Relaxed point defects in Mg3Hg2Se5 (I-4m2)

Each is one defect in a periodic cell, named by the atoms that it adds and removes. Nearby atoms may have rearranged, and its site needn't be the most stable one. Unless it was free, the lattice is the bulk crystal's, which may come from another functional.

Mg in place of one Se atom (Hg10Mg16Se24, charge -2), loosely relaxed in r2SCAN+rVV10:
50
Lattice="8.5279 4.264 0 4.264 -8.5279 0 2.132 2.132 -14.9545" pbc="T T T"
Mg 14.903 -2.136 -14.917
Mg 6.416 2.114 -14.942
Mg 10.666 2.155 -14.936
Se 10.613 -0.032 -13.61
Se 6.394 -4.256 -13.51
Se 10.744 -4.253 -13.526
Se 6.398 -0.05 -13.531
Se 10.625 4.268 -13.467
Mg 12.716 -0.056 -12.16
Mg 8.59 -4.284 -12.103
Mg 8.537 0.072 -12.08
Mg 4.262 -0.111 -12.047
Mg 8.538 4.37 -11.936
Se 8.622 -2.092 -10.781
Se 4.353 2.073 -10.804
Se 4.049 -2.259 -10.68
Se 8.471 2.182 -10.634
Se 12.909 -2.008 -10.48
Hg 6.622 -2.754 -8.974
Hg 10.563 -2.232 -8.99
Hg 6.346 2.089 -8.938
Mg 4.429 -4.245 -8.815
Hg 10.448 2.272 -8.823
Hg 7.373 -5.509 -8.456
Se 6.384 -0.229 -7.61
Se 2.19 0.296 -7.59
Se 10.502 -4.295 -7.354
Se 10.756 -0.003 -7.428
Hg 5.084 -4.032 -6.058
Hg 8.551 4.473 -6.069
Hg 7.887 -4.509 -5.915
Hg 4.233 -0.1 -5.941
Hg 8.304 0.003 -5.843
Se 8.509 -2.227 -4.369
Se 8.549 2.2 -4.387
Se 4.258 -6.34 -4.299
Se 4.241 -2.088 -4.176
Se 4.29 1.993 -4.192
Mg 10.657 -2.161 -2.96
Mg 6.358 -6.501 -2.901
Mg 2.094 -2.146 -2.881
Mg 6.417 -2.114 -2.889
Mg 6.454 2.127 -2.906
Se 6.388 -4.308 -1.489
Se 10.672 -4.269 -1.447
Se 2.109 -0.046 -1.362
Se 6.431 0.008 -1.417
Se 10.634 -0.031 -1.448
Mg 8.51 -4.306 -0.068
Mg 4.269 -4.29 -0.047

Mg in place of one Se atom (Hg10Mg16Se24, charge -4), relaxed in r2SCAN+rVV10:
50
Lattice="8.5279 4.264 0 4.264 -8.5279 0 2.132 2.132 -14.9545" pbc="T T T"
Mg 10.645 -2.165 -14.953
Mg 10.64 6.364 -14.91
Se 10.638 -4.351 -13.64
Se 6.399 -4.274 -13.552
Se 10.658 0.017 -13.617
Se 6.379 -0.04 -13.534
Se 10.709 4.228 -13.495
Mg 8.482 4.199 -12.164
Mg 8.566 -4.365 -12.092
Mg 8.553 0.028 -12.125
Mg 12.759 -0.025 -12.121
Mg 4.302 -0.046 -11.942
Se 12.778 -2.204 -10.895
Se 8.583 -2.144 -10.927
Se 4.169 2.103 -10.661
Se 8.278 2.125 -10.734
Se 4.172 -2.236 -10.638
Hg 10.687 -2.124 -9.245
Hg 10.286 2.254 -9.041
Hg 6.109 2.257 -8.8
Hg 6.177 -5.693 -8.61
Mg 4.581 -3.458 -8.369
Hg 7.242 -2.792 -8.41
Se 6.387 -0.048 -7.584
Se 10.703 0.019 -7.591
Se 2.293 0.128 -7.593
Se 10.596 -4.071 -7.393
Hg 7.963 -4.384 -6.127
Hg 8.633 4.346 -6.133
Hg 5.097 -4.434 -5.88
Hg 4.332 -0.116 -5.861
Hg 8.435 -0.035 -5.933
Se 8.554 2.17 -4.357
Se 4.304 -6.553 -4.153
Se 8.588 -2.104 -4.233
Se 4.321 2.048 -4.203
Se 4.261 -2.142 -4.133
Mg 6.457 -6.479 -2.862
Mg 2.107 -2.128 -2.9
Mg 6.449 -2.093 -2.897
Mg 10.688 -2.14 -2.867
Mg 6.449 2.126 -2.91
Se 6.422 -4.277 -1.459
Se 10.659 -4.293 -1.394
Se 2.101 -0.058 -1.37
Se 6.451 0.015 -1.404
Se 10.706 0.008 -1.423
Mg 4.277 -0.088 -0.06
Mg 4.313 -4.283 -0.015
Mg 8.585 0.025 -0.021

Mg in place of one Se atom (Hg10Mg16Se24, charge +1, atomic moments summing to 0.6 μB), relaxed in r2SCAN+rVV10:
50
Lattice="8.5279 4.264 0 4.264 -8.5279 0 2.132 2.132 -14.9545" pbc="T T T"
Mg 6.432 2.135 -14.921
Mg 10.665 2.134 -14.949
Se 6.426 -4.27 -13.561
Se 10.621 -0.036 -13.556
Se 6.363 0 -13.473
Se 10.692 4.256 -13.481
Se 10.699 -4.264 -13.447
Mg 12.782 -0.036 -12.227
Mg 8.526 -4.327 -12.055
Mg 8.52 -0.02 -12.077
Mg 4.26 0.005 -11.976
Mg 8.581 4.333 -12.034
Se 8.567 2.148 -10.684
Se 4.288 -2.245 -10.626
Se 8.376 -2.162 -10.649
Se 13.018 -2.019 -10.528
Se 4.055 2.132 -10.544
Hg 10.629 -2.317 -9.436
Hg 6.332 2.095 -9.29
Hg 10.611 2.408 -9.029
Mg 4.361 -4.255 -8.948
Hg 6.561 -2.631 -8.576
Hg 7.069 -5.418 -8.077
Se 10.711 -4.292 -7.609
Se 6.484 -0.105 -7.625
Se 10.726 0.005 -7.6
Se 2.188 0.347 -7.611
Hg 4.304 -0.03 -6.109
Hg 8.631 4.211 -6.093
Hg 8.724 -4.43 -5.888
Hg 8.268 0.018 -5.755
Hg 3.786 -4.277 -5.508
Se 8.553 -2.224 -4.388
Se 4.256 -6.51 -4.311
Se 4.297 -2.048 -4.318
Se 4.287 2.012 -4.304
Se 8.575 2.183 -4.344
Mg 6.406 -6.402 -2.885
Mg 6.448 -2.17 -2.886
Mg 10.651 -2.184 -2.855
Mg 2.161 -2.102 -2.857
Mg 6.428 2.113 -2.885
Se 6.387 -4.282 -1.455
Se 6.418 -0.027 -1.46
Se 10.653 -0.008 -1.477
Se 10.665 -4.307 -1.427
Se 2.165 0.011 -1.425
Mg 8.514 -4.316 -0.006
Mg 4.252 -4.247 -0.004
Mg 0.026 -0.025 -0.001

Mg in place of one Se atom (Hg10Mg16Se24, charge +3, atomic moments summing to 0.6 μB), relaxed in r2SCAN+rVV10:
50
Lattice="8.5279 4.264 0 4.264 -8.5279 0 2.132 2.132 -14.9545" pbc="T T T"
Mg 6.491 2.092 -14.892
Se 10.749 0.009 -13.67
Se 10.745 -4.254 -13.552
Se 6.516 -4.228 -13.606
Se 6.515 -0.056 -13.455
Se 10.658 4.294 -13.463
Mg 12.885 0.002 -12.357
Mg 8.619 -4.237 -12.197
Mg 4.313 0.024 -12.214
Mg 8.716 0.071 -12.172
Mg 8.524 4.357 -12.08
Se 8.937 -2.098 -10.764
Se 4.404 2.146 -10.779
Se 4.106 -2.197 -10.676
Se 8.574 2.185 -10.703
Se 12.716 -1.962 -10.593
Hg 6.564 -1.941 -9.972
Hg 2.275 1.707 -9.482
Mg 12.419 0.062 -9.158
Hg 6.486 1.983 -9.081
Hg 10.199 2.288 -8.672
Hg 10.263 -2.176 -8.398
Se 6.493 -0.323 -7.731
Se 10.218 -4.54 -7.393
Se 1.926 0.286 -7.362
Se 10.913 0.112 -7.209
Hg 4.323 -0.016 -6.336
Hg 8.1 4.223 -5.962
Hg 8.203 0.165 -5.868
Hg 8.746 -4.323 -5.012
Hg 4.156 -4.258 -4.904
Se 4.361 -1.841 -4.293
Se 4.334 1.805 -4.281
Se 8.591 2.18 -4.307
Se 4.306 -6.642 -4.166
Se 8.634 -1.939 -4.235
Mg 2.213 -2.042 -2.858
Mg 6.5 -6.523 -2.788
Mg 6.484 -2.076 -2.815
Mg 6.471 2.046 -2.826
Mg 10.713 -2.116 -2.699
Se 6.461 -4.288 -1.556
Se 10.697 -4.324 -1.455
Se 6.475 -0.01 -1.359
Se 10.755 0.092 -1.447
Se 2.202 -0.045 -1.311
Mg 8.553 -4.297 -0.077
Mg 4.38 -4.223 -0.068
Mg 0.022 -0.018 -0.007
Mg 8.622 0.079 -0.016

Mg in place of one Se atom (Hg10Mg16Se24, charge -1, atomic moments summing to 0.6 μB), loosely relaxed in r2SCAN+rVV10:
50
Lattice="8.5279 4.264 0 4.264 -8.5279 0 2.132 2.132 -14.9545" pbc="T T T"
Mg 2.141 2.129 -14.943
Mg 6.432 2.11 -14.944
Mg 10.67 2.172 -14.948
Se 10.602 -0.018 -13.615
Se 6.428 -4.261 -13.51
Se 10.73 -4.266 -13.515
Se 6.397 -0.029 -13.493
Se 10.639 4.284 -13.464
Mg 12.727 -0.044 -12.216
Mg 8.599 -4.278 -12.071
Mg 8.542 0.075 -12.065
Mg 4.257 -0.042 -12.03
Mg 8.538 4.363 -11.961
Se 4.094 -2.234 -10.699
Se 8.665 -2.085 -10.728
Se 4.322 2.108 -10.689
Se 8.509 2.187 -10.605
Se 12.85 -2 -10.515
Hg 6.627 -2.671 -9.042
Hg 6.382 2.092 -8.953
Mg 4.384 -4.182 -8.924
Hg 10.589 -2.209 -8.892
Hg 10.497 2.266 -8.817
Hg 6.967 -5.481 -8.632
Se 6.406 -0.242 -7.623
Se 2.135 0.334 -7.599
Se 10.393 -4.331 -7.335
Se 10.931 0.028 -7.341
Hg 8.499 4.377 -6.072
Hg 7.849 -4.478 -5.984
Hg 4.222 -0.044 -5.986
Hg 5.116 -4.258 -5.809
Hg 8.235 -0.032 -5.77
Se 8.542 -2.238 -4.363
Se 8.566 2.177 -4.393
Se 4.261 -6.449 -4.268
Se 4.28 -2.102 -4.285
Se 4.318 2.021 -4.253
Mg 6.413 -6.512 -2.9
Mg 2.148 -2.168 -2.92
Mg 6.43 -2.116 -2.904
Mg 10.649 -2.149 -2.91
Mg 6.457 2.134 -2.909
Se 6.388 -4.311 -1.503
Se 10.674 -4.276 -1.434
Se 2.147 -0.073 -1.395
Se 6.432 0.007 -1.438
Se 10.659 -0.013 -1.439
Mg 8.504 -4.308 -0.06
Mg 4.287 -4.274 -0.023

Mg in place of one Se atom (Hg10Mg16Se24, charge -3, atomic moments summing to 0.6 μB), relaxed in r2SCAN+rVV10:
50
Lattice="8.5279 4.264 0 4.264 -8.5279 0 2.132 2.132 -14.9545" pbc="T T T"
Mg 10.629 -2.16 -14.952
Mg 10.656 6.355 -14.926
Se 10.617 -4.338 -13.608
Se 10.642 0.031 -13.611
Se 6.391 -4.285 -13.542
Se 6.371 -0.041 -13.506
Se 10.705 4.222 -13.491
Mg 8.482 4.207 -12.158
Mg 8.545 -4.353 -12.063
Mg 8.543 0.023 -12.106
Mg 12.746 -0.013 -12.111
Mg 4.286 -0.044 -11.928
Se 12.734 -2.196 -10.869
Se 8.579 -2.138 -10.857
Se 8.304 2.131 -10.709
Se 4.235 -2.231 -10.586
Se 4.116 2.104 -10.617
Hg 10.696 -2.105 -9.153
Hg 10.351 2.259 -9.086
Hg 6.129 2.201 -8.855
Hg 6.101 -5.691 -8.705
Hg 7.4 -2.946 -8.404
Mg 4.635 -3.424 -8.309
Se 6.404 -0.147 -7.648
Se 2.256 0.175 -7.632
Se 10.758 0.069 -7.537
Se 10.575 -4.149 -7.384
Hg 8.631 4.29 -6.147
Hg 8.397 0.024 -5.962
Hg 5.182 -4.604 -5.861
Hg 7.99 -4.146 -5.928
Hg 4.339 -0.094 -5.926
Se 8.548 2.168 -4.361
Se 4.258 -2.179 -4.276
Se 4.3 2.105 -4.322
Se 4.288 -6.616 -4.16
Se 8.581 -2.003 -4.187
Mg 6.459 -6.483 -2.887
Mg 2.142 -2.136 -2.943
Mg 6.387 -2.09 -2.914
Mg 6.415 2.143 -2.948
Mg 10.698 -2.144 -2.832
Se 6.408 -4.279 -1.481
Se 10.647 -4.307 -1.394
Se 2.124 -0.066 -1.401
Se 6.403 0.032 -1.435
Se 10.71 0.022 -1.431
Mg 8.557 0.029 -0.053
Mg 4.308 -4.285 -0.004
Mg 4.265 -0.078 -0.027

Hg in place of one Se atom (Hg11Mg15Se24, charge -2), relaxed in r2SCAN+rVV10:
50
Lattice="8.5279 4.264 0 4.264 -8.5279 0 2.132 2.132 -14.9545" pbc="T T T"
Mg 10.666 2.133 -14.932
Se 6.436 -0.029 -13.596
Se 10.663 -0.025 -13.551
Se 10.566 4.306 -13.582
Se 10.7 -4.256 -13.536
Se 6.364 -4.223 -13.513
Mg 4.225 0.087 -12.265
Mg 8.547 -4.237 -12.129
Mg 8.54 0.037 -12.106
Mg 12.761 -0.046 -12.033
Mg 8.525 4.33 -11.989
Se 4.1 -2.027 -10.894
Se 4.413 2.137 -10.836
Se 8.709 -2.096 -10.718
Se 8.582 2.136 -10.652
Se 12.989 -2.109 -10.565
Hg 6.425 -1.866 -9.522
Hg 6.456 2.237 -9.026
Hg 10.927 -2.192 -8.936
Hg 10.701 2.073 -8.908
Hg 7.088 -5.78 -8.653
Hg 5.204 -3.689 -7.915
Se 2.096 0.107 -7.592
Se 6.373 -0.023 -7.548
Se 10.34 -4.262 -7.389
Se 10.835 -0.05 -7.351
Hg 8.415 4.179 -6.156
Hg 7.647 -4.673 -6.085
Hg 8.563 -0.151 -5.96
Hg 4.163 -0.132 -5.967
Hg 5.013 -4.389 -5.218
Se 8.442 -2.311 -4.429
Se 8.491 2.08 -4.389
Se 12.709 -2.45 -4.157
Se 4.268 1.957 -4.235
Se 4.162 -2.047 -4.111
Mg 10.503 -2.183 -2.953
Mg 6.386 -6.539 -2.877
Mg 6.409 -2.105 -2.912
Mg 6.409 2.107 -2.92
Mg 1.99 -2.121 -2.849
Se 6.371 -4.315 -1.507
Se 10.584 -4.289 -1.455
Se 10.607 -0.043 -1.475
Se 6.438 -0.004 -1.425
Se 2.084 -0.047 -1.315
Mg 4.239 -4.286 -0.082
Mg 8.474 -4.289 -0.032
Mg 12.689 -4.203 -0.008
Mg 4.296 0.004 -0.019

Hg in place of one Se atom (Hg11Mg15Se24, charge -4), relaxed in r2SCAN+rVV10:
50
Lattice="8.5279 4.264 0 4.264 -8.5279 0 2.132 2.132 -14.9545" pbc="T T T"
Mg 14.849 -2.134 -14.945
Se 10.625 -4.286 -13.609
Se 6.331 -4.231 -13.605
Se 6.363 -0.019 -13.572
Se 10.609 0.009 -13.567
Se 10.614 4.23 -13.575
Mg 8.485 -4.233 -12.159
Mg 4.225 -0.064 -12.089
Mg 8.48 0.02 -12.089
Mg 12.736 0.009 -12.079
Mg 8.476 4.235 -12.11
Se 4.188 2.141 -10.903
Se 12.863 -2.165 -10.814
Se 8.452 -2.117 -10.798
Se 4.378 -2.151 -10.699
Se 8.56 2.134 -10.672
Hg 10.66 -2.011 -9.313
Hg 6.299 2.431 -9.243
Hg 10.869 2.031 -9.008
Hg 5.125 -4.781 -8.298
Hg 6.905 -2.428 -8.209
Hg 7.632 -6.102 -8.008
Se 10.588 -4.06 -7.517
Se 2.002 -0.086 -7.52
Se 6.032 0.335 -7.547
Se 10.809 -0.094 -7.416
Hg 8.39 0.083 -6.504
Hg 8.131 -3.966 -6.105
Hg 8.418 4.112 -5.964
Hg 4.022 0.101 -5.742
Hg 5.449 -4.436 -5.443
Se 4.142 -2.09 -4.254
Se 8.504 -1.89 -4.32
Se 8.438 1.996 -4.328
Se 12.694 -2.379 -4.164
Se 4.24 2.229 -4.157
Mg 6.351 -2.112 -3.014
Mg 6.332 -6.457 -2.879
Mg 10.554 -2.158 -2.9
Mg 2.016 -2.13 -2.936
Mg 6.375 2.092 -2.872
Se 6.349 -4.247 -1.49
Se 10.622 0.002 -1.455
Se 10.587 -4.285 -1.406
Se 2.058 -0.049 -1.393
Se 6.359 -0.044 -1.423
Mg 4.232 -4.246 -0.065
Mg 8.452 -4.265 -0.02
Mg 4.214 -0.036 -0.038
Mg 8.497 -0.015 -0.041

Hg in place of one Se atom (Hg11Mg15Se24, charge +1, atomic moments summing to 0.6 μB), relaxed in r2SCAN+rVV10:
50
Lattice="8.5279 4.264 0 4.264 -8.5279 0 2.132 2.132 -14.9545" pbc="T T T"
Mg 10.656 2.131 -14.949
Se 6.374 -4.252 -13.542
Se 10.634 -4.256 -13.541
Se 6.394 0.007 -13.536
Se 10.649 -0.02 -13.546
Se 10.616 4.285 -13.54
Mg 4.242 0.056 -12.171
Mg 8.499 -4.225 -12.132
Mg 8.528 0.006 -12.116
Mg 12.775 0.01 -12.139
Mg 8.488 4.288 -12.117
Se 4.127 -2.09 -10.78
Se 8.526 -2.12 -10.681
Se 12.769 -2.099 -10.666
Se 8.519 2.149 -10.705
Se 4.336 2.169 -10.692
Hg 6.263 -2 -9.282
Hg 2.188 1.756 -9.333
Hg 10.64 -2.179 -9.075
Hg 10.614 2.216 -9.077
Hg 6.481 2.103 -9.032
Se 10.664 0.022 -7.557
Se 10.541 -4.277 -7.49
Hg 6.32 -4.234 -7.518
Se 6.435 -0.051 -7.496
Se 2.085 0.031 -7.416
Hg 4.309 0.043 -5.958
Hg 8.569 0.001 -5.884
Hg 8.371 4.251 -5.913
Hg 8.509 -4.391 -5.742
Hg 3.882 -4.216 -5.651
Se 4.267 -6.413 -4.311
Se 4.274 -2.065 -4.282
Se 8.527 -2.125 -4.31
Se 8.533 2.137 -4.319
Se 4.268 2.013 -4.196
Mg 2.116 -2.108 -2.863
Mg 6.421 -2.135 -2.859
Mg 10.647 -2.126 -2.87
Mg 6.377 -6.404 -2.836
Mg 6.434 2.102 -2.842
Se 6.373 -4.265 -1.451
Se 10.644 -4.264 -1.47
Se 10.641 0.013 -1.457
Se 2.105 -0.002 -1.421
Se 6.399 -0.019 -1.423
Mg 8.513 -4.27 -0.037
Mg 12.755 -4.253 -0.018
Mg 4.24 -4.249 -0.021
Mg 4.256 0.005 -0.015

Hg in place of one Se atom (Hg11Mg15Se24, charge -1, atomic moments summing to 0.6 μB), relaxed in r2SCAN+rVV10:
50
Lattice="8.5279 4.264 0 4.264 -8.5279 0 2.132 2.132 -14.9545" pbc="T T T"
Mg 6.435 2.133 -14.94
Mg 10.68 2.134 -14.937
Se 10.574 4.309 -13.574
Se 10.697 -4.254 -13.498
Se 6.373 -4.241 -13.535
Se 6.395 -0.019 -13.544
Se 10.671 -0.029 -13.55
Mg 4.191 0.13 -12.195
Mg 8.524 -4.222 -12.112
Mg 12.78 -0.053 -12.054
Mg 8.54 0.033 -12.116
Mg 8.544 4.367 -11.976
Se 4.103 -2.035 -10.887
Se 8.692 -2.086 -10.694
Se 8.571 2.149 -10.674
Se 4.316 2.189 -10.715
Se 13.038 -2.073 -10.511
Hg 6.404 -1.767 -9.527
Hg 6.474 2.282 -9.053
Hg 10.907 -2.142 -8.972
Hg 10.674 2.023 -8.969
Hg 6.994 -5.943 -8.529
Hg 5.158 -3.643 -7.938
Se 2.085 0.026 -7.571
Se 6.384 0.034 -7.553
Se 10.38 -4.229 -7.409
Se 10.802 -0.04 -7.335
Hg 7.743 -4.618 -6.185
Hg 8.409 4.09 -6.135
Hg 4.195 -0.026 -5.984
Hg 8.542 -0.173 -5.95
Hg 4.888 -4.409 -5.239
Se 8.417 -2.375 -4.474
Se 8.502 2.041 -4.373
Se 4.248 2.019 -4.253
Se 12.764 -2.452 -4.199
Se 4.244 -2.044 -4.193
Mg 10.517 -2.211 -2.993
Mg 2.055 -2.159 -2.891
Mg 6.435 -2.125 -2.879
Mg 6.399 2.089 -2.92
Mg 6.406 -6.54 -2.833
Se 6.365 -4.317 -1.479
Se 10.601 -4.295 -1.48
Se 10.615 -0.071 -1.513
Se 6.433 -0.015 -1.419
Se 2.123 -0.088 -1.346
Mg 4.219 -4.274 -0.06
Mg 8.491 -4.297 -0.028
Mg 12.718 -4.225 -0.036

Hg in place of one Se atom (Hg11Mg15Se24, charge -3, atomic moments summing to 0.6 μB), relaxed in r2SCAN+rVV10:
50
Lattice="8.5279 4.264 0 4.264 -8.5279 0 2.132 2.132 -14.9545" pbc="T T T"
Mg 14.854 -2.115 -14.937
Se 10.62 -4.259 -13.582
Se 6.334 -4.235 -13.555
Se 6.382 -0.022 -13.585
Se 10.575 -0.004 -13.565
Se 10.596 4.246 -13.574
Mg 8.49 -4.231 -12.107
Mg 4.225 -0.052 -12.147
Mg 8.466 -0.02 -12.061
Mg 12.701 0.003 -12.096
Mg 8.48 4.212 -12.097
Se 4.251 2.109 -10.891
Se 12.736 -2.172 -10.797
Se 4.298 -2.129 -10.741
Se 8.38 -2.134 -10.677
Se 8.57 2.107 -10.658
Hg 10.579 -2.108 -9.181
Hg 6.346 2.256 -9.185
Hg 10.816 1.995 -9.002
Hg 5.21 -4.808 -8.603
Hg 6.514 -2.334 -8.441
Hg 7.643 -6.157 -8.092
Se 10.498 -4.183 -7.464
Se 2.036 -0.089 -7.527
Se 10.906 -0.11 -7.401
Se 6.303 0.185 -7.421
Hg 8.006 -4.101 -6.123
Hg 8.624 0.044 -6.114
Hg 8.421 4.269 -5.987
Hg 4.088 0.079 -5.803
Hg 5.293 -4.213 -5.673
Se 4.221 -6.448 -4.269
Se 8.513 -2.022 -4.301
Se 8.474 2.125 -4.31
Se 4.169 -2.062 -4.212
Se 4.243 2.212 -4.208
Mg 6.352 -6.44 -2.899
Mg 2.039 -2.113 -2.885
Mg 6.365 -2.076 -2.944
Mg 10.62 -2.127 -2.925
Mg 6.37 2.126 -2.89
Se 6.359 -4.249 -1.496
Se 10.619 -4.249 -1.439
Se 2.06 -0.008 -1.393
Se 6.36 0.009 -1.423
Se 10.621 0.002 -1.445
Mg 4.245 -4.267 -0.058
Mg 8.476 -4.261 -0.044
Mg 4.216 -0.009 -0.022
Mg 8.491 -0.012 -0.028

One Hg vacancy (Hg19Mg30Se50, charge -2), relaxed in r2SCAN+rVV10:
99
Lattice="12.7919 -4.264 0 -4.264 -12.7919 0 2.132 2.132 -14.9545" pbc="T T T"
Mg 10.658 -10.666 -14.952
Mg 10.674 -6.384 -14.951
Mg 6.373 -2.116 -14.953
Mg 10.655 -14.919 -14.947
Mg 2.113 -10.656 -14.946
Mg 6.395 -10.675 -14.946
Mg 2.11 -6.405 -14.949
Mg 10.658 -2.127 -14.949
Se 6.401 -12.8 -13.492
Se 10.648 -12.787 -13.519
Se 2.106 -8.531 -13.497
Se 6.392 -8.531 -13.513
Se 10.662 -8.523 -13.517
Se 2.119 -4.261 -13.521
Se 6.386 -4.26 -13.521
Se 10.671 -4.256 -13.502
Se 2.122 -0.003 -13.527
Se 6.372 0.007 -13.499
Mg 4.253 -12.793 -12.058
Mg 4.252 -8.535 -12.063
Mg 8.53 -8.546 -12.054
Mg 8.526 -4.252 -12.065
Mg 4.25 -4.24 -12.059
Mg 8.537 -12.869 -12.004
Mg -0.029 -8.598 -12.01
Mg -0.004 -4.26 -12.04
Mg 12.806 -4.188 -12.008
Mg 4.236 0.081 -12.014
Se -0.056 -6.404 -10.652
Se 4.244 -6.387 -10.658
Se 8.536 -6.397 -10.657
Se 12.84 -6.382 -10.651
Se 4.229 -2.111 -10.651
Se 8.815 -14.926 -10.563
Se -0.31 -10.656 -10.566
Se 4.227 -10.659 -10.637
Se 8.548 -10.676 -10.645
Se 8.549 -2.132 -10.635
Hg 1.899 -10.649 -9.252
Hg 10.874 -2.156 -9.24
Hg 6.396 -10.744 -9.06
Hg 2.073 -6.414 -9.056
Hg 6.39 -6.395 -9.054
Hg 10.709 -6.383 -9.059
Hg 6.378 -2.052 -9.064
Hg 10.644 -10.864 -8.909
Hg 2.144 -1.934 -8.906
Se -2.14 -8.895 -7.697
Se 2.136 0.362 -7.699
Se 6.429 -12.868 -7.485
Se 2.084 -12.719 -7.488
Se 2.081 -8.56 -7.504
Se 10.662 -8.574 -7.513
Se 6.38 -8.55 -7.491
Se 2.123 -4.22 -7.513
Se 6.394 -4.24 -7.49
Se 10.697 -4.242 -7.498
Hg -0.187 -12.788 -6.01
Hg 4.255 -12.79 -5.982
Hg 8.707 -12.803 -6.015
Hg -0.191 -8.54 -6.024
Hg 12.978 -4.258 -6.031
Hg 4.201 -8.544 -5.938
Hg 8.532 -8.541 -5.92
Hg -0.003 -4.264 -5.906
Hg 4.247 -4.25 -5.914
Hg 8.571 -4.247 -5.938
Se 8.526 -14.933 -4.334
Se -0.009 -10.658 -4.327
Se 4.259 -10.67 -4.306
Se 8.533 -10.701 -4.336
Se -0.011 -6.435 -4.345
Se 4.257 -6.398 -4.311
Se 8.525 -6.392 -4.314
Se 0.004 -2.092 -4.347
Se 4.249 -2.092 -4.33
Se 8.518 -2.119 -4.31
Mg 6.408 -14.921 -2.92
Mg -2.14 -10.661 -2.926
Mg 2.109 -10.665 -2.912
Mg 6.4 -10.671 -2.908
Mg 10.658 -10.662 -2.91
Mg 2.113 -6.41 -2.909
Mg 6.392 -6.387 -2.893
Mg 10.669 -6.375 -2.914
Mg 2.122 -2.122 -2.908
Mg 6.383 -2.115 -2.906
Se -2.141 -12.789 -1.451
Se -2.141 -8.528 -1.456
Se 10.661 -8.518 -1.472
Se 2.119 -4.266 -1.47
Se 2.121 -12.789 -1.433
Se 6.39 -12.796 -1.445
Se 2.117 -8.534 -1.444
Se 6.403 -8.529 -1.45
Se 10.653 -4.255 -1.449
Se 6.382 -4.249 -1.444
Mg 4.259 -8.531 -0.008
Mg -0.008 -4.255 -0.003
